Relaxed structures from a DFT study of a free-standing (001) film of 2 cation layers cut from antipolar orthorhombic (Pbca) Hf0.5Zr0.5O2; indexed on a 10.0 × 5.2 × 5.1 Å cell, Hf and Zr in alternate planes, bare

They can include metastable forms, forms that only their symmetry keeps from distorting, and reference structures, such as a clean host or a free molecule. Many lattices were held, and may come from another functional. Learned potentials proposed many of the starting structures, and made any amorphous part.

A bulk crystal (Hf0.5Zr0.5O2), relaxed in r2SCAN+rVV10 with the lattice free:
{"group": "Pca2_1", "cell": {"a": 5.063, "b": 5.238, "c": 10.024}, "sites": [["Hf", "4a", 0.2459, 0.285, 0.1144], ["O", "4a", 0.0004, 0.4887, 0.4783], ["O", "4a", 0.0043, 0.9884, 0.0243], ["O", "4a", 0.126, 0.624, 0.7092], ["O", "4a", 0.1337, 0.1269, 0.7903], ["Zr", "4a", 0.2454, 0.7842, 0.3836]]}

A film (4 Hf, 16 O and 4 Zr atoms), relaxed in r2SCAN+rVV10:
24
Lattice="5.238 0 0 0 10.0239 0 0 0 18.8" pbc="T T F"
O 4.425 10.016 7
O 1.501 2.697 7.12
O 3.947 5.38 7.174
O 1.254 7.586 7.263
Zr 2.86 8.848 7.584
Zr 2.774 3.959 7.998
Hf 0.337 1.297 8.073
Hf 5.23 6.456 8.312
O 2.029 0.219 8.568
O 4.101 2.586 8.73
O 1.287 5.043 8.941
O 3.67 7.728 9.044
O 4.771 0.256 9.738
O 1.407 2.422 9.803
O 3.842 5.044 9.782
O 0.792 7.345 10.154
Hf 3.067 1.302 10.317
Zr 0.022 3.718 10.562
Hf 2.281 6.065 10.698
Zr 4.429 8.547 10.863
O 2.883 9.724 11.407
O 4.013 2.562 11.498
O 1.224 4.79 11.699
O 3.521 7.079 11.8

A film (4 Hf, 16 O and 4 Zr atoms), relaxed in r2SCAN+rVV10:
24
Lattice="5.238 0 0 0 10.0239 0 0 0 18.8" pbc="T T F"
O 4.151 5.06 7.017
O 1.476 9.984 7.02
O 1.761 6.907 7.706
O 4.381 8.108 7.736
Zr 2.506 8.661 8.147
Hf 5.14 6.362 8.184
Hf 0.516 1.056 8.317
Zr 3.145 3.948 8.271
O 4.769 2.835 8.627
O 2.143 2.163 8.656
O 1.321 4.772 9.144
O 3.954 0.26 9.161
O 3.911 5.273 9.638
O 1.305 9.785 9.658
O 0.485 7.176 10.143
O 3.095 7.848 10.175
Hf 2.111 6.068 10.485
Zr 4.72 8.96 10.529
Hf 2.726 1.351 10.616
Zr 0.121 3.65 10.654
O 0.868 1.898 11.097
O 3.483 3.099 11.064
O 3.716 0.05 11.783
O 1.149 4.975 11.782

A film (4 Hf, 16 O and 4 Zr atoms), relaxed in r2SCAN+rVV10:
24
Lattice="5.238 0 0 0 10.0239 0 0 0 18.8" pbc="T T F"
O 3.508 5.076 6.993
O 1.136 2.341 7.115
O 1.39 7.457 7.224
O 4.006 9.709 7.213
Hf 5.065 6.2 7.608
Zr 2.327 3.737 8.031
Hf 5.156 1.098 8.091
Zr 2.676 8.6 8.253
O 0.644 4.812 8.589
O 3.757 2.415 8.748
O 1.419 10.011 8.945
O 4.247 7.302 9.046
O 4.107 0.019 9.814
O 1.178 2.51 9.777
O 3.103 4.764 9.757
O 1.874 7.672 10.139
Zr 4.817 3.714 10.391
Hf 2.636 1.294 10.515
Hf 3.467 6.513 10.794
Zr 0.396 8.968 10.767
O 4.991 5.342 11.425
O 3.804 2.465 11.525
O 1.505 0.224 11.712
O 4.344 7.966 11.807
